Relaxed structures from a DFT study of the etch step (*Br)2(*O)2HfBr2 → the surface without it + HfBr4(g) (HfBr4 leaving; once the site has reacted with 4 HBr) on bare amorphous HfO2

They can include metastable forms and reference structures, such as a clean host or a free molecule. Learned potentials proposed many of the starting structures, and made any amorphous part.

A slab (H10Hf27O59), relaxed in r2SCAN+rVV10 with the first 49 atoms held:
96
Lattice="11.0452 0 0 -0.3012 10.8186 0 0 0 27.5" pbc="T T F"
H 3.936 6.808 6
O 4.147 7.473 6.655
H 0.503 1.544 7.021
H 2.618 3.776 7.005
O 1.034 0.885 7.479
O 1.971 3.436 7.627
H 6.892 8.544 7.691
O 1.544 9.102 7.869
O 9.528 8.735 8.066
Hf 3.057 7.979 8.209
H 4.377 10.627 8.22
O 2.018 6.307 8.3
O 4.565 9.685 8.312
O 6.901 8.257 8.61
Hf -0.088 9.996 8.559
O 10.165 4.413 8.75
Hf 2.333 1.742 8.914
O 4.261 1.958 8.916
Hf 1.026 4.792 8.981
H 6.879 6.044 8.958
O 9.872 0.572 9.287
O 6.962 5.309 9.578
O 7.571 2.533 9.751
Hf 8.725 8.243 9.782
O 1.72 0.124 9.932
Hf 5.617 9.168 10.042
O 1.548 3.061 10.13
Hf 8.717 4.309 10.109
O 3.958 7.954 10.117
Hf 5.618 2.347 10.356
O 9.403 6.454 10.389
O 10.53 9.066 10.431
O 5.564 0.263 10.567
Hf 8.797 1.012 10.78
O 7.66 9.826 10.836
O 0.983 5.385 10.872
O 5.046 4.194 10.951
O 6.887 7.56 10.973
O 9.74 2.813 11.215
Hf 6.206 5.764 11.69
O 1.466 8.172 11.661
Hf 0.733 10.249 11.7
Hf -0.152 6.857 11.828
Hf 0.517 3.438 11.92
O 7.726 4.499 11.956
O 4.279 2.079 12.061
O 6.846 1.814 12.203
Hf 3.387 7.977 12.179
O 5.192 9.052 12.168
O 9.985 0.207 12.263
O 1.04 1.495 12.38
O 4.168 6.142 12.369
O 10.305 5.029 12.591
O 2.821 10.188 12.58
Hf 5.151 0.301 12.661
Hf 4.016 3.936 12.746
Hf 7.36 8.715 12.742
O 9.36 8.149 12.761
O 2.062 4.16 13.183
O 6.748 6.881 13.415
Hf 7.454 3.118 13.623
O 6.685 10.462 13.556
O 5.741 4.407 13.699
O 0.476 9.91 13.733
O 0.279 6.916 13.898
Hf 10.776 1.068 14.006
O -0.023 3.153 14.147
O 8.805 1.706 14.347
O 3.118 8.231 14.285
O 4.478 0.185 14.57
O 3.854 2.842 14.552
Hf 10.39 5.211 14.591
O 8.407 4.738 14.666
Hf 10.169 8.517 14.714
H 2.979 7.45 14.835
Hf 2.278 10.192 14.772
O 7.933 8.669 14.898
Hf 1.962 3.287 15.035
O 1.58 1.228 15.134
O 6.359 2.301 15.133
Hf 7.996 0.007 15.222
Hf 7.518 6.498 15.207
O 9.675 10.469 15.375
O 9.523 6.8 15.707
Hf 4.965 4.126 15.864
O 3.131 4.774 15.95
O 0.916 8.923 15.94
O 0.609 4.578 16.13
Hf 5.15 1.076 16.277
O 6.161 5.715 16.309
H 1.214 5.169 16.601
O 6.766 0.069 16.737
H 1.186 8.426 16.715
O 3.151 10.616 16.747
O 4.781 2.731 17.251
H 2.563 10.697 17.502
